Relaxed structures from a DFT study of an adlayer of tmeda on Al/Co-terminated CoAl(110)

They can include metastable forms and reference structures, such as a clean host or a free molecule. Learned potentials proposed many of the starting structures, and made any amorphous part.

A slab (Al32C6Co32H16N2), relaxed in rev-vdW-DF2 with the first 32 atoms held:
88
Lattice="9.8332 0 0 -3.2777 9.2708 0 0 0 25" pbc="T T F"
Al 0 0 6
Co 2.458 0 6
Al 4.917 0 6
Co 7.375 0 6
Co -0.819 2.318 6
Al 1.639 2.318 6
Co 4.097 2.318 6
Al 6.555 2.318 6
Al -1.639 4.635 6
Co 0.819 4.635 6
Al 3.278 4.635 6
Co 5.736 4.635 6
Co -2.458 6.953 6
Al 0 6.953 6
Co 2.458 6.953 6
Al 4.917 6.953 6
Co 0.819 1.159 8.007
Al 3.278 1.159 8.007
Co 5.736 1.159 8.007
Al 8.194 1.159 8.007
Al 0 3.477 8.007
Co 2.458 3.477 8.007
Al 4.917 3.477 8.007
Co 7.375 3.477 8.007
Co -0.819 5.794 8.007
Al 1.639 5.794 8.007
Co 4.097 5.794 8.007
Al 6.555 5.794 8.007
Al -1.639 8.112 8.007
Co 0.819 8.112 8.007
Al 3.278 8.112 8.007
Co 5.736 8.112 8.007
Co 2.458 0 9.987
Co 7.374 0 10.015
Co -0.813 2.325 9.977
Al 1.642 2.322 10.012
Co 4.118 2.298 9.997
Al -1.632 4.642 10.008
Co 0.819 4.636 9.994
Al 3.27 4.63 10.008
Co 5.736 4.636 9.971
Al -0.004 6.949 10.012
Co 2.451 6.946 9.977
Co 7.353 6.973 9.997
Al 4.918 0.004 10.061
Al 6.554 2.31 10.053
Al 4.918 6.962 10.053
Al 6.553 9.267 10.062
Co 0.85 1.203 11.95
Co 2.467 3.465 11.943
Co 7.402 3.516 11.934
Co -0.83 5.807 11.944
Co 4.068 5.756 11.934
Co 0.787 8.069 11.949
Al 8.236 1.203 12.005
Al 4.915 3.484 12.033
Al 6.556 5.788 12.035
Al 3.234 8.069 12.004
Al 3.28 1.152 12.082
Al -1.643 8.12 12.083
Co 5.771 1.149 12.181
Al 0.014 3.504 12.162
Al 1.623 5.768 12.161
Co 5.699 8.124 12.181
N 5.91 1.201 14.45
H 8.005 1.303 14.395
H 3.454 7.973 14.391
H 6.57 3.219 14.514
H 4.894 6.054 14.509
N 5.55 8.074 14.453
H 4.792 3.001 14.62
H 6.67 6.277 14.628
H 0.099 0.615 14.711
H 1.523 8.662 14.7
H 3.866 0.887 14.866
C 5.765 2.596 14.935
C 5.694 6.678 14.937
H -2.241 8.391 14.873
C 7.241 0.755 14.97
C 4.217 8.519 14.969
C 4.831 0.414 15.096
C 6.626 8.861 15.104
H 7.325 1.119 16.015
H 5.819 2.618 16.044
H 5.633 6.655 16.045
H 4.129 8.154 16.013
H 4.971 0.401 16.196
H 6.484 8.87 16.204

A slab (Al32C6Co32H16N2), relaxed in rev-vdW-DF2 with the first 32 atoms held:
88
Lattice="9.8332 0 0 -3.2777 9.2708 0 0 0 25" pbc="T T F"
Al 0 0 6
Co 2.458 0 6
Al 4.917 0 6
Co 7.375 0 6
Co -0.819 2.318 6
Al 1.639 2.318 6
Co 4.097 2.318 6
Al 6.555 2.318 6
Al -1.639 4.635 6
Co 0.819 4.635 6
Al 3.278 4.635 6
Co 5.736 4.635 6
Co -2.458 6.953 6
Al 0 6.953 6
Co 2.458 6.953 6
Al 4.917 6.953 6
Co 0.819 1.159 8.007
Al 3.278 1.159 8.007
Co 5.736 1.159 8.007
Al 8.194 1.159 8.007
Al 0 3.477 8.007
Co 2.458 3.477 8.007
Al 4.917 3.477 8.007
Co 7.375 3.477 8.007
Co -0.819 5.794 8.007
Al 1.639 5.794 8.007
Co 4.097 5.794 8.007
Al 6.555 5.794 8.007
Al -1.639 8.112 8.007
Co 0.819 8.112 8.007
Al 3.278 8.112 8.007
Co 5.736 8.112 8.007
Co 2.44 0.019 10.006
Al 4.914 0.004 10.01
Co -0.793 2.304 10.002
Co 4.072 2.331 10.002
Al 6.556 2.318 10.01
Al -1.636 4.631 10.01
Co 0.838 4.616 10.006
Co 5.739 4.639 9.978
Co 7.372 6.947 9.974
Al 0 6.953 10.009
Co 2.461 6.959 9.974
Al 4.917 6.953 9.999
Co 4.095 9.267 9.978
Al 0.006 0.004 10.057
Al 1.639 2.317 10.134
Al 3.272 4.631 10.057
Co 5.717 1.157 11.938
Co 7.395 3.477 11.938
Co -0.811 5.768 11.932
Co 4.128 5.838 11.93
Co 0.812 8.137 11.932
Co 5.706 8.067 11.93
Al 8.148 1.155 12.027
Al 4.964 3.48 12.027
Al 1.635 5.856 12.031
Al -1.634 8.049 12.03
Al 3.284 1.167 12.079
Al -0.005 3.468 12.079
Al 6.577 5.783 12.131
Al 3.257 8.123 12.131
Co 0.793 1.078 12.224
Co 2.486 3.556 12.225
H 4.259 5.189 14.379
H 5.58 8.712 14.378
N 0.666 0.787 14.477
N 2.616 3.844 14.477
H 8.404 1.16 14.617
H 4.712 3.47 14.616
H 3.04 1.817 14.719
H 0.243 2.814 14.72
H 0.681 4.752 14.71
H 2.055 5.871 14.69
H -2.049 8.03 14.688
H -0.676 9.15 14.709
C 9.131 0.379 14.886
C 3.985 4.251 14.886
C 1.718 4.885 15.04
C -1.713 9.016 15.038
C 0.917 2.076 15.175
C 2.365 2.555 15.175
H 9.097 0.229 15.985
H 4.019 4.4 15.985
H 1.769 4.867 16.147
H -1.763 9.033 16.146
H 0.594 1.95 16.229
H 2.689 2.68 16.229

A slab (Al32C6Co32H16N2), relaxed in rev-vdW-DF2 with the first 32 atoms held:
88
Lattice="9.8332 0 0 -3.2777 9.2708 0 0 0 25" pbc="T T F"
Al 0 0 6
Co 2.458 0 6
Al 4.917 0 6
Co 7.375 0 6
Co -0.819 2.318 6
Al 1.639 2.318 6
Co 4.097 2.318 6
Al 6.555 2.318 6
Al -1.639 4.635 6
Co 0.819 4.635 6
Al 3.278 4.635 6
Co 5.736 4.635 6
Co -2.458 6.953 6
Al 0 6.953 6
Co 2.458 6.953 6
Al 4.917 6.953 6
Co 0.819 1.159 8.007
Al 3.278 1.159 8.007
Co 5.736 1.159 8.007
Al 8.194 1.159 8.007
Al 0 3.477 8.007
Co 2.458 3.477 8.007
Al 4.917 3.477 8.007
Co 7.375 3.477 8.007
Co -0.819 5.794 8.007
Al 1.639 5.794 8.007
Co 4.097 5.794 8.007
Al 6.555 5.794 8.007
Al -1.639 8.112 8.007
Co 0.819 8.112 8.007
Al 3.278 8.112 8.007
Co 5.736 8.112 8.007
Al 0 0.001 10.016
Al 4.914 0.004 10.026
Co 7.369 0.008 9.997
Co -0.814 2.317 9.991
Al 1.638 2.317 10.014
Co 4.115 2.326 10.016
Al 6.556 2.323 10.041
Al -1.64 4.636 10.006
Co 0.818 4.633 9.987
Al 3.279 4.634 10.014
Co 5.729 4.624 10.011
Al -0.003 6.949 10.034
Co -2.458 6.955 9.989
Co 2.446 6.959 9.992
Al 4.921 6.951 10.01
Co -0.814 9.262 9.999
Co 0.82 1.15 11.947
Co 2.472 3.476 11.93
Co 7.395 3.505 11.936
Co -0.836 5.766 11.944
Co 4.1 5.785 11.923
Co 5.735 8.121 11.941
Al 3.253 1.181 12.049
Co 5.734 1.154 11.996
Co 0.824 8.111 11.995
Al 8.211 1.175 12.107
Al 0.017 3.469 12.146
Al 1.631 5.774 12.093
Al 6.546 5.807 12.11
Al -1.656 8.094 12.11
Al 3.304 8.089 12.056
Al 4.929 3.493 12.401
H 5.629 0.969 13.872
H 0.839 8.191 13.961
N 4.931 3.516 14.736
H 4.165 5.482 14.685
H 7.053 3.333 14.766
H 2.933 4.206 14.824
H 3.334 7.81 14.792
H 3.538 1.976 14.864
C 5.514 1.086 15.023
H 6.433 4.978 14.961
C 0.673 8.497 15.061
H -0.196 9.167 15.071
C 6.258 3.929 15.237
C 3.932 4.518 15.162
C 4.525 2.209 15.297
H 6.519 1.344 15.383
H 0.427 7.567 15.592
N 1.847 9.108 15.615
C 2.951 8.17 15.771
H 6.306 3.833 16.339
H 3.943 4.627 16.265
H 2.609 7.299 16.349
H 3.78 8.652 16.307
H 4.4 2.303 16.396

A slab (Al32C6Co32H16N2), relaxed in rev-vdW-DF2 with the first 32 atoms held:
88
Lattice="9.8332 0 0 -3.2777 9.2708 0 0 0 25" pbc="T T F"
Al 0 0 6
Co 2.458 0 6
Al 4.917 0 6
Co 7.375 0 6
Co -0.819 2.318 6
Al 1.639 2.318 6
Co 4.097 2.318 6
Al 6.555 2.318 6
Al -1.639 4.635 6
Co 0.819 4.635 6
Al 3.278 4.635 6
Co 5.736 4.635 6
Co -2.458 6.953 6
Al 0 6.953 6
Co 2.458 6.953 6
Al 4.917 6.953 6
Co 0.819 1.159 8.007
Al 3.278 1.159 8.007
Co 5.736 1.159 8.007
Al 8.194 1.159 8.007
Al 0 3.477 8.007
Co 2.458 3.477 8.007
Al 4.917 3.477 8.007
Co 7.375 3.477 8.007
Co -0.819 5.794 8.007
Al 1.639 5.794 8.007
Co 4.097 5.794 8.007
Al 6.555 5.794 8.007
Al -1.639 8.112 8.007
Co 0.819 8.112 8.007
Al 3.278 8.112 8.007
Co 5.736 8.112 8.007
Al 0.001 0.001 10.015
Al 4.914 0.004 10.026
Co 7.369 0.008 9.997
Co -0.814 2.317 9.991
Al 1.638 2.317 10.014
Co 4.115 2.326 10.016
Al 6.556 2.323 10.041
Co 0.817 4.632 9.987
Al 3.279 4.633 10.013
Co 5.729 4.624 10.011
Al 8.193 4.636 10.006
Al -0.003 6.949 10.034
Co -2.458 6.954 9.989
Co 2.447 6.959 9.992
Al 4.921 6.951 10.01
Co -0.814 9.261 9.999
Co 0.821 1.149 11.947
Co 2.471 3.475 11.929
Co 7.394 3.505 11.937
Co -0.836 5.765 11.945
Co 4.1 5.784 11.923
Co 5.736 8.121 11.941
Al 3.253 1.18 12.05
Co 5.735 1.154 11.996
Co 0.826 8.111 11.995
Al 8.211 1.175 12.107
Al 0.016 3.468 12.146
Al 1.631 5.774 12.091
Al 6.545 5.806 12.112
Al -1.655 8.094 12.112
Al 3.305 8.089 12.055
Al 4.927 3.491 12.403
H 5.64 0.963 13.868
H 0.862 8.181 13.961
N 4.912 3.506 14.737
H 4.115 5.46 14.688
H 7.037 3.356 14.784
H 2.902 4.164 14.811
H 3.366 7.811 14.785
H 3.54 1.946 14.857
C 5.525 1.082 15.019
H 6.388 4.991 14.973
C 0.702 8.477 15.064
H -0.175 9.136 15.088
C 6.229 3.94 15.248
C 3.894 4.49 15.159
C 4.523 2.192 15.294
H 6.528 1.352 15.377
H 0.474 7.54 15.591
N 1.874 9.1 15.613
C 2.987 8.173 15.765
H 3.894 4.594 16.262
H 3.817 8.666 16.291
H 4.393 2.282 16.392
H 6.269 3.845 16.351
H 2.659 7.302 16.35

A slab (Al32C6Co32H16N2), relaxed in rev-vdW-DF2 with the first 32 atoms held:
88
Lattice="9.8332 0 0 -3.2777 9.2708 0 0 0 25" pbc="T T F"
Al 0 0 6
Co 2.458 0 6
Al 4.917 0 6
Co 7.375 0 6
Co -0.819 2.318 6
Al 1.639 2.318 6
Co 4.097 2.318 6
Al 6.555 2.318 6
Al -1.639 4.635 6
Co 0.819 4.635 6
Al 3.278 4.635 6
Co 5.736 4.635 6
Co -2.458 6.953 6
Al 0 6.953 6
Co 2.458 6.953 6
Al 4.917 6.953 6
Co 0.819 1.159 8.007
Al 3.278 1.159 8.007
Co 5.736 1.159 8.007
Al 8.194 1.159 8.007
Al 0 3.477 8.007
Co 2.458 3.477 8.007
Al 4.917 3.477 8.007
Co 7.375 3.477 8.007
Co -0.819 5.794 8.007
Al 1.639 5.794 8.007
Co 4.097 5.794 8.007
Al 6.555 5.794 8.007
Al -1.639 8.112 8.007
Co 0.819 8.112 8.007
Al 3.278 8.112 8.007
Co 5.736 8.112 8.007
Al 0.001 0.001 10.015
Al 4.916 0.002 10.012
Co 7.378 0 9.986
Al 1.635 2.312 10.031
Co 4.082 2.326 9.994
Al 6.556 2.314 10.014
Co 9.012 2.314 9.989
Al -1.637 4.638 10.009
Co 0.833 4.628 9.996
Co 5.721 4.648 10.001
Co 2.474 6.943 10.001
Co -2.459 6.958 9.983
Al -0.003 6.955 10.016
Co -0.821 9.268 9.991
Al 3.286 4.648 10.069
Al 4.913 6.947 10.067
Co 5.731 1.158 11.943
Co 7.371 3.487 11.932
Co -0.819 5.79 11.94
Co 0.828 8.112 11.941
Co 0.802 1.135 11.956
Al 4.939 3.449 12.046
Co 2.449 3.471 12.009
Co 5.763 8.152 11.952
Al 3.283 1.133 12.084
Al 8.179 1.175 12.143
Al -0.026 3.471 12.077
Al 1.61 5.814 12.06
Al 6.582 5.815 12.06
Al -1.622 8.101 12.143
Al 3.279 8.138 12.054
Co 4.099 5.783 12.193
H 2.3 3.578 13.773
N 4.134 5.779 14.501
H 5.024 7.706 14.541
H 1.267 1.369 14.586
H 5.474 4.109 14.69
H 3.241 7.703 14.696
H 6.235 5.706 14.758
H 2.058 5.751 14.784
H 3.662 3.122 14.879
H -0.067 3.595 14.88
C 2.72 3.686 14.863
C 4.165 7.183 14.987
C 5.348 5.133 15.062
C 2.929 5.169 15.129
H 2.73 1.183 15.604
C 1.723 1.627 15.575
N 1.804 3.065 15.771
C 0.484 3.679 15.843
H 0.556 4.743 16.104
H 4.25 7.199 16.092
H 5.292 5.122 16.169
H 3.011 5.301 16.228
H 1.106 1.179 16.367
H -0.106 3.17 16.618

A slab (Al32C12Co32H32N4), relaxed in rev-vdW-DF2 with the first 32 atoms held:
112
Lattice="9.8332 0 0 -3.2777 9.2708 0 0 0 25" pbc="T T F"
Al 0 0 6
Co 2.458 0 6
Al 4.917 0 6
Co 7.375 0 6
Co -0.819 2.318 6
Al 1.639 2.318 6
Co 4.097 2.318 6
Al 6.555 2.318 6
Al -1.639 4.635 6
Co 0.819 4.635 6
Al 3.278 4.635 6
Co 5.736 4.635 6
Co -2.458 6.953 6
Al 0 6.953 6
Co 2.458 6.953 6
Al 4.917 6.953 6
Co 0.819 1.159 8.007
Al 3.278 1.159 8.007
Co 5.736 1.159 8.007
Al 8.194 1.159 8.007
Al 0 3.477 8.007
Co 2.458 3.477 8.007
Al 4.917 3.477 8.007
Co 7.375 3.477 8.007
Co -0.819 5.794 8.007
Al 1.639 5.794 8.007
Co 4.097 5.794 8.007
Al 6.555 5.794 8.007
Al -1.639 8.112 8.007
Co 0.819 8.112 8.007
Al 3.278 8.112 8.007
Co 5.736 8.112 8.007
Al 4.915 0 10.011
Al 1.641 2.316 10.007
Co 4.105 2.327 10.011
Co 9.002 2.322 10.002
Co 0.816 4.641 9.984
Al 3.28 4.633 10.017
Co 5.735 4.617 10.028
Al 8.188 4.635 10.031
Co -2.453 6.956 9.991
Al 0.005 6.958 10.014
Co 2.462 6.952 9.989
Al 4.92 6.952 10.014
Co -0.823 9.268 9.989
Co 4.098 9.268 9.989
Al 6.553 9.269 10.016
Al 6.551 2.319 10.05
Co 5.715 1.135 11.945
Co 0.814 1.16 11.933
Co 2.465 3.472 11.924
Co -0.8 5.815 11.935
Co 4.111 5.777 11.93
Co 0.829 8.114 11.947
Co 5.74 8.114 11.947
Co 7.377 3.48 12.024
Al 3.27 1.149 12.096
Al 8.185 1.139 12.108
Al 0.025 3.478 12.077
Al 1.656 5.796 12.118
Al 6.559 5.816 12.081
Al -1.632 8.12 12.134
Al 3.284 8.098 12.124
Al 4.894 3.45 12.442
H 7.561 3.529 13.927
H 2.758 2.829 14.709
N 4.78 3.458 14.763
H 0.229 4.143 14.77
H 3.432 5.065 14.841
H 3.957 1.514 14.883
H 5.128 5.562 14.854
H 6.172 1.939 15.044
C 7.266 3.799 15.026
H 7.064 4.879 15.005
H 9.12 1.743 15.12
H 3.065 9.059 15.085
H -1.134 9.195 15.094
C 3.704 2.539 15.191
C 4.425 4.81 15.236
H -2.811 8.67 15.271
C 6.036 2.979 15.382
H 3.521 7.367 15.366
H 0.826 8.499 15.37
H -0.684 5.478 15.542
C -0.339 4.442 15.68
H 1.177 6.807 15.731
C -1.872 8.831 15.823
N 8.358 3.57 15.926
C 3.329 8.338 15.875
C 8.757 2.18 16.077
C 1.031 7.808 16.204
H 3.591 2.567 16.293
H 4.407 4.839 16.343
H 7.923 1.572 16.449
N -1.433 7.587 16.433
H 4.264 8.66 16.356
H 5.916 2.972 16.486
H 0.352 4.396 16.538
H 1.243 0.359 16.585
H 6.429 6.932 16.718
H -0.259 2.124 16.81
N 2.26 8.255 16.86
C -0.168 7.743 17.15
C -2.474 7.047 17.296
H 2.768 6.318 17.634
H 7.657 6.058 17.674
H -0.063 6.876 17.821
H -0.178 8.654 17.796
C 2.649 7.38 17.958
H -2.695 7.707 18.168
H 3.611 7.719 18.37
H 1.906 7.411 18.766

A slab (Al32C12Co32H32N4), relaxed in rev-vdW-DF2 with the first 32 atoms held:
112
Lattice="9.8332 0 0 -3.2777 9.2708 0 0 0 25" pbc="T T F"
Al 0 0 6
Co 2.458 0 6
Al 4.917 0 6
Co 7.375 0 6
Co -0.819 2.318 6
Al 1.639 2.318 6
Co 4.097 2.318 6
Al 6.555 2.318 6
Al -1.639 4.635 6
Co 0.819 4.635 6
Al 3.278 4.635 6
Co 5.736 4.635 6
Co -2.458 6.953 6
Al 0 6.953 6
Co 2.458 6.953 6
Al 4.917 6.953 6
Co 0.819 1.159 8.007
Al 3.278 1.159 8.007
Co 5.736 1.159 8.007
Al 8.194 1.159 8.007
Al 0 3.477 8.007
Co 2.458 3.477 8.007
Al 4.917 3.477 8.007
Co 7.375 3.477 8.007
Co -0.819 5.794 8.007
Al 1.639 5.794 8.007
Co 4.097 5.794 8.007
Al 6.555 5.794 8.007
Al -1.639 8.112 8.007
Co 0.819 8.112 8.007
Al 3.278 8.112 8.007
Co 5.736 8.112 8.007
Al 0.003 0.001 10.018
Al 4.914 0.006 10.018
Co 7.375 0 9.988
Co -0.819 2.32 9.989
Al 1.645 2.316 10.01
Co 4.107 2.33 10.014
Al 6.553 2.319 10.025
Co 0.817 4.634 9.983
Al 3.279 4.633 10.017
Co 5.725 4.621 10.01
Al 8.188 4.636 10.011
Al 4.919 6.949 10.009
Co -2.45 6.968 10.014
Al -0.002 6.955 10.021
Co 2.457 6.955 9.988
Co -0.828 9.257 10.015
Co 0.828 1.154 11.932
Co 5.734 1.177 11.949
Co 2.478 3.473 11.935
Co 7.367 3.478 11.945
Co -0.83 5.8 11.93
Co 4.099 5.782 11.932
Co 0.809 8.114 11.945
Co 5.74 8.114 11.926
Al 3.283 1.157 12.092
Al 8.195 1.162 12.11
Al 0.009 3.479 12.109
Al 1.638 5.783 12.089
Al 6.55 5.788 12.07
Al 3.278 8.116 12.105
Al 4.929 3.485 12.499
Al -1.64 8.116 12.461
H 0.806 7.764 14.367
H 7.524 4.228 14.532
H 2.871 2.666 14.649
H 6.353 6.766 14.616
H 5.954 8.494 14.639
H -1.12 6.089 14.715
H 1.17 0.859 14.789
H 4.2 1.481 14.829
N -1.818 8.054 14.776
N 4.804 3.478 14.891
H -0.608 2.579 14.963
H 3.264 4.898 14.975
H 4.879 5.603 15.02
H 6.391 2.138 15.075
C 6.614 7.726 15.075
C 3.808 2.445 15.184
H 2.519 8.96 15.166
H 2.803 0.304 15.287
H 1.066 6.269 15.282
C -0.947 6.984 15.337
C 0.55 7.261 15.323
C 1.737 0.102 15.354
C 4.277 4.763 15.381
C 6.053 3.058 15.582
C 7.171 4.096 15.575
H 6.779 5.065 15.918
C -0.796 2.582 16.048
H 3.134 7.554 16.083
C 2.459 8.442 16.136
H 6.454 7.674 16.172
H 8.498 1.638 16.304
H 3.615 2.378 16.274
H 1.446 0.132 16.423
N 8.322 3.788 16.418
H -1.291 6.736 16.36
N 1.078 8.071 16.421
H 4.234 4.777 16.489
H 0.176 2.558 16.567
H 5.792 2.796 16.63
H 2.838 9.113 16.923
H 1.564 6.433 17.71
C 0.994 7.392 17.705
C 8.062 3.868 17.843
H -0.049 7.167 17.965
H 7.558 4.818 18.078
H 7.432 3.038 18.239
H -0.815 3.841 18.39
H 1.406 8.042 18.491

A slab (Al32C12Co32H32N4), relaxed in rev-vdW-DF2 with the first 32 atoms held:
112
Lattice="9.8332 0 0 -3.2777 9.2708 0 0 0 25" pbc="T T F"
Al 0 0 6
Co 2.458 0 6
Al 4.917 0 6
Co 7.375 0 6
Co -0.819 2.318 6
Al 1.639 2.318 6
Co 4.097 2.318 6
Al 6.555 2.318 6
Al -1.639 4.635 6
Co 0.819 4.635 6
Al 3.278 4.635 6
Co 5.736 4.635 6
Co -2.458 6.953 6
Al 0 6.953 6
Co 2.458 6.953 6
Al 4.917 6.953 6
Co 0.819 1.159 8.007
Al 3.278 1.159 8.007
Co 5.736 1.159 8.007
Al 8.194 1.159 8.007
Al 0 3.477 8.007
Co 2.458 3.477 8.007
Al 4.917 3.477 8.007
Co 7.375 3.477 8.007
Co -0.819 5.794 8.007
Al 1.639 5.794 8.007
Co 4.097 5.794 8.007
Al 6.555 5.794 8.007
Al -1.639 8.112 8.007
Co 0.819 8.112 8.007
Al 3.278 8.112 8.007
Co 5.736 8.112 8.007
Al 0.002 0 10.013
Co 7.373 0.003 9.984
Al 1.639 2.309 10.013
Co 4.097 2.311 9.985
Co 8.994 2.33 9.996
Co 0.816 4.636 9.976
Al 3.275 4.63 10.017
Co 5.742 4.634 10.017
Co 2.473 6.944 9.995
Co -2.451 6.959 9.99
Al 0.002 6.963 10.015
Al 4.92 6.96 10.034
Co -0.823 9.268 9.999
Al 1.636 9.265 10.012
Al 6.562 2.324 10.064
Al 8.186 4.632 10.056
Co 5.708 1.114 11.95
Co 0.802 1.154 11.943
Co 2.45 3.458 11.936
Co -0.802 5.83 11.941
Al 4.916 3.43 12.026
Al 0.023 3.471 12.037
Co 4.099 5.761 11.996
Co 0.831 8.116 11.951
Co 5.754 8.144 11.95
Al 3.259 1.14 12.139
Al 8.182 1.153 12.075
Al 1.621 5.803 12.058
Al 6.571 5.849 12.058
Al 3.288 8.111 12.104
Co 7.384 3.513 12.173
Al -1.625 8.128 12.214
H 3.687 5.515 13.772
H 4.859 3.315 14.303
H -0.993 5.32 14.537
N 7.531 3.643 14.591
H -0.181 3.725 14.586
H 6.41 5.402 14.71
H 1.09 1.112 14.75
H 6.677 1.715 14.826
H 8.456 1.762 14.797
H 2.422 3.519 14.879
C 3.87 5.827 14.879
H 4.734 6.495 14.895
C -1.034 4.305 14.967
H 5.863 8.736 15.02
C 7.556 2.282 15.157
C 6.458 4.442 15.247
H 2.968 6.385 15.163
C 5.096 3.768 15.301
H 2.703 0.791 15.446
H 2.378 8.845 15.437
H 0.418 7.679 15.462
C 1.624 0.673 15.611
N 4.024 4.665 15.703
N -2.003 8.538 15.725
C 2.771 3.935 15.854
C 6.398 8.4 15.925
H 5.106 2.925 16.011
H -0.949 4.364 16.073
H 6.147 7.346 16.112
H 1.995 4.611 16.244
H 7.592 2.321 16.266
H 6.771 4.663 16.29
H 1.349 1.241 16.535
C 0.244 7.773 16.55
C 2.377 8.848 16.539
H 2.909 3.102 16.558
H -1.65 6.811 16.809
C -1.266 7.844 16.778
H 6.033 8.992 16.799
H 6.226 0.447 16.893
H 2.907 7.932 16.896
H 0.628 6.835 17.025
N 1.012 8.921 17.037
H -1.491 8.286 17.778
C 1.021 9.01 18.49
H 4.888 0.615 18.799
H 0.004 9.132 18.884
H 1.471 8.105 18.963

A slab (Al32C12Co32H32N4), relaxed in rev-vdW-DF2 with the first 32 atoms held:
112
Lattice="9.8332 0 0 -3.2777 9.2708 0 0 0 25" pbc="T T F"
Al 0 0 6
Co 2.458 0 6
Al 4.917 0 6
Co 7.375 0 6
Co -0.819 2.318 6
Al 1.639 2.318 6
Co 4.097 2.318 6
Al 6.555 2.318 6
Al -1.639 4.635 6
Co 0.819 4.635 6
Al 3.278 4.635 6
Co 5.736 4.635 6
Co -2.458 6.953 6
Al 0 6.953 6
Co 2.458 6.953 6
Al 4.917 6.953 6
Co 0.819 1.159 8.007
Al 3.278 1.159 8.007
Co 5.736 1.159 8.007
Al 8.194 1.159 8.007
Al 0 3.477 8.007
Co 2.458 3.477 8.007
Al 4.917 3.477 8.007
Co 7.375 3.477 8.007
Co -0.819 5.794 8.007
Al 1.639 5.794 8.007
Co 4.097 5.794 8.007
Al 6.555 5.794 8.007
Al -1.639 8.112 8.007
Co 0.819 8.112 8.007
Al 3.278 8.112 8.007
Co 5.736 8.112 8.007
Co 7.366 0 9.979
Al 1.644 2.317 10.002
Co 4.101 2.315 9.987
Co 8.995 2.333 9.991
Co 0.818 4.643 9.978
Al 3.279 4.636 10.015
Co 5.755 4.625 10.013
Co 2.463 6.949 9.988
Co -2.45 6.962 10.006
Al 0 6.962 10.017
Al 4.922 6.954 10.013
Al -3.274 9.265 10.015
Co -0.831 9.263 10.01
Al 1.628 9.262 10.017
Al 6.559 2.326 10.059
Al 8.187 4.636 10.069
Co 5.713 1.12 11.943
Co 0.815 1.17 11.919
Co 2.454 3.471 11.934
Co 4.114 5.792 11.938
Co 5.743 8.112 11.935
Al 8.197 1.134 12.03
Al 0.021 3.496 12.027
Co -0.8 5.862 11.951
Co 0.794 8.106 11.958
Al 3.266 1.149 12.115
Al 4.895 3.464 12.063
Al 1.657 5.795 12.116
Al 6.576 5.825 12.09
Al 3.272 8.095 12.114
Co 7.368 3.465 12.186
Al -1.649 8.15 12.497
H 4.752 3.194 14.517
H -0.828 4.883 14.524
H 5.925 8.918 14.541
H 1.231 1.241 14.633
H -0.219 3.211 14.565
N 7.501 3.383 14.566
H 0.587 7.681 14.568
H 8.255 1.424 14.672
H 6.479 1.529 14.72
H 6.374 5.168 14.716
H 2.577 3.691 14.864
C -0.997 3.886 14.955
H 6.183 7.241 15.037
N -1.899 8.438 14.954
H 2.545 8.702 15.004
H 2.853 0.677 15.136
C 7.407 1.999 15.067
C 6.497 8.277 15.226
C 1.774 0.542 15.29
C 6.495 4.229 15.279
C 5.123 3.595 15.477
H -1.556 6.469 15.48
C 0.344 7.442 15.621
H 0.699 6.394 15.779
C -1.17 7.452 15.779
C 2.812 3.974 15.905
N 4.144 4.562 15.961
H -0.904 3.925 16.061
H 2.956 7.353 16.096
C 2.488 8.363 16.05
H 7.455 1.979 16.176
H 5.186 2.727 16.176
H 2.068 4.712 16.238
H 6.918 4.479 16.273
H 6.263 8.542 16.279
H 1.542 0.767 16.352
N 1.094 8.357 16.482
H 2.723 3.071 16.553
H 3.072 9.047 16.684
H -1.456 7.592 16.844
C 4.446 5.023 17.309
H 5.387 5.592 17.331
H 3.645 5.691 17.654
C 1.005 8.001 17.89
H 4.53 4.179 18.035
H 1.372 6.965 18.09
H -0.03 8.068 18.251
H 1.613 8.699 18.483
